Relaxed surfaces of AsSeCuTe (C2/m)

Miller indices refer to the conventional cell with roughly a = 45.8 Å, b = 4.0 Å, c = 6.5 Å, beta = 95.6°. A slab's termination, or an adsorbate's site, needn't be the most stable one. Unless it was free, the lattice is the bulk crystal's, which may come from another functional.

A (100) slab (6 As, 6 Cu, 6 Se and 6 Te atoms), relaxed in r2SCAN+rVV10 with the first 12 atoms held:
24
Lattice="3.9799 0 0 0 6.5439 0 0 0 34.7386" pbc="T T F"
Cu 1.99 5.165 12.206
Te 1.99 2.627 12.283
Cu 1.99 1.907 14.742
Te 1.99 5.929 14.654
Se 0 2.656 15.796
As 0 5 16.278
As 1.99 1.752 18.237
Cu 0 5.087 18.63
Se 1.99 3.97 19.171
Te 0 0.786 19.788
Te 0 3.804 22.474
Se 1.99 0.62 23.091
Te 0 4.053 7.152
Se 1.99 0.692 7.744
Cu 0 1.8 8.304
As 1.99 5.035 8.691
As 0 1.704 10.655
Se 0 5.902 11.146
Cu 0 6.058 23.68
As 1.99 2.813 23.993
As 0 6.135 26.043
Cu 1.99 2.809 26.342
Se 0 1.753 27.014
Te 1.99 5.062 27.498

A (100) slab (6 As, 6 Cu, 6 Se and 6 Te atoms), relaxed in r2SCAN+rVV10:
24
Lattice="3.9799 0 0 0 6.5439 0 0 0 34.4236" pbc="T T F"
Te 0 1.485 7.134
Se 1.99 4.852 7.727
Cu 0 3.741 8.278
As 1.99 0.507 8.675
As 0 3.835 10.631
Se 0 6.18 11.126
Cu 1.99 0.387 12.177
Te 1.99 2.91 12.261
Te 1.99 6.21 14.634
Cu 1.99 3.672 14.708
Se 0 2.9 15.751
As 0 0.552 16.278
As 1.99 3.867 18.145
Se 1.99 1.52 18.672
Cu 0 0.747 19.716
Te 0 4.753 19.79
Te 0 1.509 22.163
Cu 0 4.032 22.247
Se 1.99 4.783 23.297
As 1.99 0.584 23.792
As 0 3.913 25.748
Cu 1.99 0.679 26.146
Se 0 6.112 26.697
Te 1.99 2.935 27.29
